Relaxed structures from a DFT study of F on O's site next to a vacancy of Si in HfSiO4 (I41/amd)

They can include metastable forms and reference structures, such as a clean host or a free molecule. Learned potentials proposed many of the starting structures, and made any amorphous part.

A periodic cell (FHf30O119Si29, charge -3), relaxed in HSE06:
179
Lattice="9.8859 3.2953 8.9375 3.2953 -9.8859 -8.9375 -3.2953 9.8859 -8.9375" pbc="T T T"
O 0 1.207 -15.972
Si 0.002 -0.004 -14.898
O 1.217 -3.292 -14.474
O 1.209 -0.007 -13.818
Hf 3.307 0.022 -13.401
Si 0.006 3.301 -13.418
O 3.291 -2.081 -12.993
O 3.262 2.07 -12.975
O -0.003 2.088 -12.341
O 0.008 4.512 -12.334
Si 3.294 -3.293 -11.919
Si 3.296 3.302 -11.935
O 2.074 -0.006 -11.495
O 4.493 -0.008 -11.493
O -2.072 6.575 -11.487
O 2.081 -3.291 -10.844
O 4.503 -3.3 -10.841
O 2.08 3.296 -10.847
O 4.486 3.334 -10.839
Hf 6.589 3.196 -10.582
Si 3.301 -6.585 -10.424
Si 3.288 -0.001 -10.421
Hf 0.009 3.295 -10.434
O 6.582 -1.234 -9.975
O 0.016 1.217 -10.039
O 0.01 5.381 -10.012
O 6.586 1.202 -9.886
O 3.3 -7.799 -9.353
O 3.286 -5.369 -9.354
O 3.304 1.215 -9.35
O 3.295 -1.217 -9.35
O 3.282 5.392 -9.348
Si 0.005 0.003 -8.956
Hf 3.318 3.302 -8.95
Hf 3.298 -3.293 -8.937
Si 6.581 -0.045 -8.888
Si 0 6.592 -8.936
O 1.214 -3.296 -8.528
O 5.372 -3.295 -8.522
O 1.222 3.305 -8.529
O 5.358 3.29 -8.508
O 7.823 3.282 -8.507
O 5.349 -6.581 -7.914
O 1.238 0.002 -7.912
O -1.212 6.588 -7.861
O 1.213 6.595 -7.863
O 5.366 -0.044 -7.817
O 7.803 -0.043 -7.822
Si 6.589 -3.29 -7.452
Si 0.009 3.307 -7.454
Si 6.59 3.285 -7.468
Hf 3.319 -6.593 -7.436
Hf 3.268 0.003 -7.427
Hf 3.3 6.603 -7.448
O 3.284 -4.504 -7.034
O 3.292 -2.087 -7.031
O 3.295 2.087 -7.032
O 9.892 2.073 -7.026
O 3.292 4.516 -7.032
O 6.576 -4.488 -6.373
O 6.593 -2.081 -6.368
O 0.016 2.108 -6.374
O 6.591 2.076 -6.372
O 0.003 4.524 -6.381
O 6.59 4.498 -6.376
O -0.007 8.66 -6.382
Hf 6.702 -6.591 -5.994
Si 3.289 -3.296 -5.954
Si 3.296 3.3 -5.962
Hf 0.005 6.594 -5.953
Hf 6.593 6.583 -5.963
Hf 6.585 -0.003 -5.941
O 4.49 -6.585 -5.564
O 2.095 -0.003 -5.56
O 4.517 -0.001 -5.518
O 8.675 0.005 -5.527
O 2.083 6.589 -5.545
O 4.508 6.588 -5.547
O 8.659 6.592 -5.535
O 2.079 -3.307 -4.877
O 4.502 -3.284 -4.88
O 8.675 -3.276 -4.859
O 2.087 3.306 -4.884
O 4.512 3.291 -4.889
O 8.671 3.296 -4.888
O 2.068 9.872 -4.881
Hf 6.595 -3.312 -4.473
Si 3.281 -0.002 -4.472
Si 9.891 0.005 -4.463
Hf -0.001 3.278 -4.471
Hf 6.591 3.295 -4.459
Si 3.297 6.601 -4.466
O 6.59 -1.216 -4.054
O 0.002 5.379 -4.055
O 6.589 5.38 -4.055
O 6.593 7.804 -4.064
O 6.552 -5.353 -4.039
O 0.036 1.233 -4.04
O 6.593 1.21 -4.044
O 3.282 -1.214 -3.391
O 9.896 -1.199 -3.38
O 3.289 1.212 -3.396
O 9.886 1.22 -3.396
O 3.301 5.368 -3.413
O 3.291 7.791 -3.383
F 9.885 -5.272 -3.333
Hf 3.292 -3.294 -2.98
Si 6.587 -0.008 -2.973
Hf 3.304 3.299 -2.981
Hf 9.879 3.303 -2.983
Si 6.595 6.599 -2.982
Hf 9.887 -3.285 -2.944
Hf 3.293 10.014 -2.95
O 5.37 -3.277 -2.558
O 7.797 -3.278 -2.554
O 11.974 -3.284 -2.558
O 1.214 3.307 -2.566
O 5.383 3.296 -2.57
O 7.8 3.299 -2.57
O 5.391 9.87 -2.551
O 1.212 -0.007 -1.908
O 5.365 -0.023 -1.914
O 7.809 -0.023 -1.913
O 5.38 6.608 -1.914
O 7.817 6.614 -1.92
Si 6.583 -3.278 -1.483
Hf 3.283 0.006 -1.493
Hf 9.881 0.007 -1.487
Si 6.591 3.297 -1.458
Hf 3.302 6.61 -1.512
Si 6.596 9.872 -1.479
O 9.889 -4.508 -1.083
O 3.288 -2.082 -1.073
O 9.894 -2.079 -1.06
O 3.274 2.085 -1.102
O 9.899 2.083 -1.101
O 3.28 4.516 -1.107
O 6.59 2.029 -0.48
O 6.595 4.559 -0.472
O 6.588 -2.07 -0.404
O 6.597 8.665 -0.398
O 6.588 11.09 -0.408
Hf 13.157 -6.588 -0.013
Si 9.895 -3.317 -0.002
Hf 6.584 0.045 0.011
Si 3.287 3.304 -0.023
Hf 6.592 6.548 0.007
O 2.072 -0.007 0.409
O 4.493 -0.008 0.407
O 8.679 -0.007 0.407
O 4.505 6.598 0.411
O 8.685 6.604 0.405
O 4.5 3.296 1.011
O 8.678 3.296 1.013
O 8.677 -3.303 1.073
O 11.104 -3.304 1.08
Si 3.283 -0.008 1.486
Si 9.887 -0.01 1.488
Hf 6.588 9.876 1.495
O 6.589 -1.229 1.927
O 6.587 1.17 1.898
Hf 6.588 3.299 1.877
O 6.593 5.428 1.901
O 6.597 7.826 1.938
O 9.886 -1.23 2.553
O 3.273 1.192 2.563
O 9.9 1.19 2.565
Hf 9.771 3.295 2.946
Si 6.587 -0.007 3.002
Si 6.594 6.602 3.005
O 5.27 3.312 3.34
O 7.908 3.311 3.341
O 7.811 -0.015 4.058
O 7.807 6.61 4.077
Hf 9.867 0.015 4.472
O 9.916 2.064 4.901
O 6.59 2.027 5.716
Si 9.883 3.297 5.94
O 8.693 3.326 7.037

A periodic cell (FHf30O119Si29, charge -3), relaxed in DD-r2SCAN (26.9% exact exchange):
179
Lattice="9.8282 3.2761 8.9057 3.2761 -9.8282 -8.9057 -3.2761 9.8282 -8.9057" pbc="T T T"
O 0.001 1.203 -15.909
Si 0.003 -0.003 -14.844
O 1.212 -3.271 -14.418
O 1.204 -0.007 -13.771
Hf 3.287 0.022 -13.352
Si 0.008 3.282 -13.368
O 3.271 -2.067 -12.942
O 3.241 2.058 -12.923
O -0.002 2.075 -12.299
O 0.009 4.488 -12.293
Si 3.275 -3.273 -11.875
Si 3.276 3.284 -11.891
O 2.059 -0.006 -11.448
O 4.468 -0.009 -11.447
O -2.058 6.536 -11.441
O 2.067 -3.272 -10.809
O 4.478 -3.28 -10.805
O 2.066 3.277 -10.81
O 4.46 3.318 -10.802
Hf 6.551 3.182 -10.549
Si 3.283 -6.546 -10.386
Si 3.268 0 -10.382
Hf 0.008 3.276 -10.395
O 0.012 1.212 -9.996
O 0.01 5.349 -9.971
O 6.542 -1.226 -9.936
O 6.547 1.2 -9.85
O 3.284 -7.754 -9.321
O 3.267 -5.335 -9.324
O 3.275 -1.211 -9.318
O 3.284 1.21 -9.319
O 3.262 5.36 -9.318
Hf 3.279 -3.273 -8.904
Si -0.001 0.003 -8.921
Si 6.541 -0.04 -8.857
Hf 3.298 3.284 -8.918
Si 0 6.555 -8.903
O 1.209 -3.276 -8.493
O 5.339 -3.274 -8.487
O 1.216 3.287 -8.493
O 5.325 3.274 -8.473
O 7.779 3.265 -8.472
O 5.322 -6.541 -7.887
O 1.228 0.002 -7.885
O 5.332 -0.04 -7.793
O 7.758 -0.039 -7.798
O -1.206 6.551 -7.836
O 1.207 6.558 -7.837
Hf 3.302 -6.554 -7.409
Si 6.551 -3.269 -7.424
Hf 3.248 0.004 -7.4
Si 0.009 3.288 -7.426
Si 6.552 3.267 -7.441
Hf 3.281 6.564 -7.421
O 3.266 -4.479 -7.004
O 3.272 -2.072 -7.001
O 3.275 2.074 -7.001
O 9.835 2.06 -6.996
O 3.273 4.493 -7.001
O 6.537 -4.462 -6.353
O 0.018 2.095 -6.354
O 6.552 2.064 -6.353
O 0.003 4.5 -6.36
O 6.552 4.474 -6.355
O -0.008 8.609 -6.362
O 6.554 -2.066 -6.349
Hf 6.661 -6.551 -5.967
Si 3.269 -3.276 -5.932
Hf 6.546 -0.002 -5.919
Si 3.278 3.282 -5.939
Hf 6.555 6.544 -5.941
Hf 0.005 6.557 -5.931
O 4.468 -6.546 -5.539
O 2.08 -0.001 -5.534
O 4.491 0.001 -5.494
O 8.622 0.007 -5.502
O 2.07 6.552 -5.52
O 4.485 6.551 -5.523
O 8.609 6.554 -5.511
O 2.066 -3.288 -4.862
O 4.477 -3.263 -4.866
O 2.074 3.289 -4.869
O 4.488 3.274 -4.874
O 8.619 3.277 -4.873
O 2.055 9.813 -4.867
O 8.623 -3.257 -4.845
Hf 6.556 -3.291 -4.456
Si 3.26 0 -4.455
Hf 0 3.26 -4.454
Si 9.833 0.005 -4.446
Hf 6.553 3.276 -4.442
Si 3.279 6.565 -4.449
O 6.51 -5.319 -4.02
O 6.552 -1.21 -4.035
O 0.04 1.228 -4.021
O 6.554 1.206 -4.025
O 0.002 5.347 -4.036
O 6.551 5.348 -4.035
O 6.556 7.761 -4.045
O 3.262 -1.207 -3.381
O 9.838 -1.194 -3.371
O 3.27 1.208 -3.387
O 9.828 1.215 -3.386
O 3.282 5.338 -3.403
O 3.272 7.751 -3.375
F 9.827 -5.243 -3.325
Hf 3.273 -3.273 -2.968
Si 6.548 -0.007 -2.961
Hf 3.286 3.281 -2.968
Hf 9.821 3.284 -2.97
Si 6.558 6.561 -2.97
Hf 9.83 -3.266 -2.936
Hf 3.273 9.953 -2.941
O 1.21 3.291 -2.551
O 5.35 3.278 -2.555
O 7.756 3.28 -2.555
O 5.338 -3.256 -2.544
O 7.754 -3.259 -2.54
O 11.903 -3.265 -2.544
O 5.357 9.811 -2.538
O 1.207 -0.006 -1.903
O 5.332 -0.022 -1.91
O 7.765 -0.023 -1.909
O 5.348 6.571 -1.909
O 7.773 6.577 -1.915
Si 6.546 -3.258 -1.477
Hf 3.264 0.007 -1.486
Hf 9.823 0.006 -1.48
Si 6.553 3.278 -1.451
Hf 3.283 6.574 -1.505
Si 6.557 9.814 -1.473
O 9.833 -4.486 -1.077
O 3.269 -2.068 -1.064
O 9.837 -2.067 -1.052
O 3.258 2.073 -1.091
O 9.838 2.069 -1.089
O 3.265 4.493 -1.096
O 6.552 2.018 -0.478
O 6.556 4.534 -0.471
O 6.551 -2.056 -0.406
O 6.559 8.614 -0.398
O 6.549 11.028 -0.41
Hf 13.081 -6.549 -0.012
Si 9.838 -3.3 -0.002
Hf 6.546 0.043 0.013
Si 3.274 3.287 -0.019
Hf 6.554 6.513 0.009
O 2.058 -0.005 0.413
O 4.469 -0.008 0.411
O 8.627 -0.008 0.411
O 4.48 6.562 0.414
O 8.633 6.567 0.409
O 4.482 3.277 1.008
O 8.62 3.276 1.011
O 8.626 -3.285 1.065
O 11.042 -3.287 1.072
Si 3.264 -0.006 1.482
Si 9.83 -0.009 1.484
Hf 6.549 9.82 1.49
O 6.551 -1.223 1.924
O 6.549 1.165 1.893
Hf 6.55 3.281 1.869
O 6.555 5.397 1.895
O 6.559 7.783 1.937
O 9.83 -1.224 2.54
O 3.253 1.188 2.552
O 9.843 1.185 2.553
Hf 9.716 3.276 2.941
Si 6.549 -0.005 2.992
Si 6.555 6.562 2.995
O 5.24 3.297 3.338
O 7.861 3.296 3.339
O 7.767 -0.017 4.04
O 7.763 6.571 4.06
Hf 9.81 0.015 4.457
O 9.861 2.051 4.89
O 6.552 2.016 5.688
Si 9.826 3.279 5.921
O 8.642 3.311 7.01

A periodic cell (FHf30O119Si29, charge -3), relaxed in r2SCAN:
179
Lattice="9.8719 3.2906 8.956 3.2906 -9.8719 -8.956 -3.2906 9.8719 -8.956" pbc="T T T"
O 0.001 1.21 -16.001
Si 0.003 -0.004 -14.927
O 1.219 -3.286 -14.501
O 1.211 -0.007 -13.847
Hf 3.301 0.023 -13.428
Si 0.008 3.297 -13.444
O 3.286 -2.074 -13.017
O 3.257 2.065 -12.999
O -0.002 2.082 -12.366
O 0.009 4.51 -12.36
Si 3.291 3.299 -11.958
Si 3.29 -3.288 -11.942
O 2.066 -0.006 -11.515
O 4.49 -0.008 -11.514
O -2.066 6.566 -11.508
O 2.074 -3.286 -10.868
O 4.5 -3.294 -10.864
O 2.073 3.291 -10.87
O 4.484 3.333 -10.863
Hf 6.58 3.195 -10.606
Hf 0.008 3.291 -10.454
Si 3.297 -6.575 -10.444
Si 3.283 0 -10.441
O 0.011 1.219 -10.054
O 6.571 -1.233 -9.995
O 0.01 5.37 -10.03
O 6.576 1.207 -9.909
O 3.297 -7.791 -9.373
O 3.281 -5.357 -9.375
O 3.29 -1.218 -9.369
O 3.299 1.218 -9.371
O 3.276 5.381 -9.369
Hf 3.293 -3.287 -8.954
Si -0.001 0.002 -8.97
Hf 3.313 3.298 -8.967
Si 0 6.584 -8.954
Si 6.57 -0.04 -8.908
O 1.216 -3.291 -8.543
O 5.361 -3.289 -8.536
O 1.224 3.3 -8.543
O 5.347 3.288 -8.523
O 7.815 3.279 -8.523
O 5.342 -6.57 -7.93
O 1.236 0.002 -7.928
O -1.214 6.58 -7.879
O 1.215 6.587 -7.879
O 5.354 -0.039 -7.836
O 7.795 -0.038 -7.842
Hf 3.317 -6.583 -7.45
Si 6.58 -3.284 -7.466
Si 0.009 3.302 -7.468
Si 6.581 3.282 -7.482
Hf 3.296 6.593 -7.463
Hf 3.262 0.004 -7.441
O 3.28 -4.501 -7.045
O 3.287 -2.079 -7.043
O 3.29 2.081 -7.042
O 9.878 2.067 -7.038
O 3.287 4.514 -7.043
O 6.567 -4.485 -6.387
O 6.584 -2.073 -6.383
O 0.016 2.101 -6.388
O 6.581 2.071 -6.387
O 0.003 4.521 -6.394
O 6.581 4.496 -6.39
O -0.007 8.645 -6.395
Hf 6.693 -6.58 -6.002
Si 3.284 -3.291 -5.966
Hf 6.575 -0.002 -5.953
Si 3.292 3.297 -5.973
Hf 0.005 6.586 -5.964
Hf 6.584 6.573 -5.975
O 4.49 -6.575 -5.571
O 2.087 -0.001 -5.567
O 2.077 6.58 -5.553
O 4.507 6.579 -5.556
O 4.514 0.001 -5.527
O 8.658 0.007 -5.535
O 8.645 6.583 -5.543
O 2.073 -3.302 -4.888
O 4.499 -3.278 -4.891
O 8.659 -3.273 -4.871
O 2.081 3.303 -4.894
O 4.51 3.288 -4.899
O 8.655 3.292 -4.899
O 2.062 9.86 -4.892
Hf 6.586 -3.305 -4.482
Si 3.275 0 -4.48
Si 9.876 0.005 -4.471
Hf 0 3.275 -4.479
Hf 6.582 3.291 -4.467
Si 3.293 6.594 -4.473
O 6.581 -1.217 -4.06
O 0.002 5.368 -4.06
O 6.58 5.369 -4.059
O 6.584 7.798 -4.07
O 6.541 -5.341 -4.045
O 0.038 1.235 -4.046
O 6.583 1.213 -4.049
F 9.871 -5.267 -3.351
O 3.277 -1.215 -3.399
O 9.882 -1.202 -3.389
O 3.284 1.215 -3.404
O 9.872 1.222 -3.403
O 3.297 5.359 -3.42
O 3.286 7.787 -3.392
Hf 3.287 -3.288 -2.984
Hf 9.874 -3.282 -2.951
Si 6.577 -0.007 -2.978
Hf 3.301 3.296 -2.985
Hf 9.864 3.298 -2.986
Si 6.586 6.591 -2.987
Hf 3.288 10.002 -2.958
O 5.359 -3.27 -2.56
O 7.79 -3.274 -2.556
O 11.954 -3.28 -2.561
O 1.218 3.304 -2.567
O 5.372 3.293 -2.571
O 7.793 3.295 -2.571
O 5.378 9.856 -2.554
O 1.215 -0.006 -1.913
O 5.354 -0.023 -1.919
O 7.802 -0.023 -1.918
O 5.369 6.6 -1.918
O 7.81 6.606 -1.925
Si 6.575 -3.273 -1.485
Hf 3.279 0.007 -1.495
Hf 9.867 0.005 -1.489
Si 6.582 3.293 -1.459
Hf 3.297 6.603 -1.514
Si 6.586 9.858 -1.481
O 9.876 -4.509 -1.086
O 3.283 -2.075 -1.072
O 9.881 -2.075 -1.06
O 3.274 2.08 -1.097
O 9.88 2.076 -1.097
O 3.28 4.515 -1.103
O 6.581 2.024 -0.48
O 6.586 4.556 -0.473
O 6.58 -2.063 -0.406
O 6.587 8.65 -0.399
O 6.578 11.08 -0.411
Hf 13.139 -6.578 -0.012
Si 9.882 -3.316 -0.003
Hf 6.575 0.044 0.012
Si 3.289 3.301 -0.018
Hf 6.583 6.541 0.008
O 2.065 -0.005 0.413
O 4.491 -0.008 0.412
O 8.663 -0.008 0.411
O 4.503 6.591 0.415
O 8.669 6.596 0.41
O 4.504 3.293 1.018
O 8.656 3.291 1.021
O 8.662 -3.301 1.073
O 11.093 -3.302 1.079
Si 3.279 -0.006 1.491
Si 9.873 -0.009 1.492
Hf 6.578 9.863 1.499
O 6.58 -1.231 1.935
O 6.578 1.173 1.903
Hf 6.579 3.295 1.884
O 6.584 5.418 1.906
O 6.588 7.82 1.946
O 9.872 -1.231 2.556
O 3.269 1.196 2.568
O 9.886 1.193 2.569
Si 6.578 -0.006 3.009
Hf 9.757 3.291 2.956
Si 6.585 6.592 3.012
O 5.267 3.309 3.362
O 7.893 3.308 3.363
O 7.803 -0.013 4.065
O 7.8 6.599 4.084
Hf 9.853 0.015 4.483
O 9.902 2.058 4.915
O 6.581 2.03 5.717
Si 9.869 3.293 5.954
O 8.677 3.325 7.05
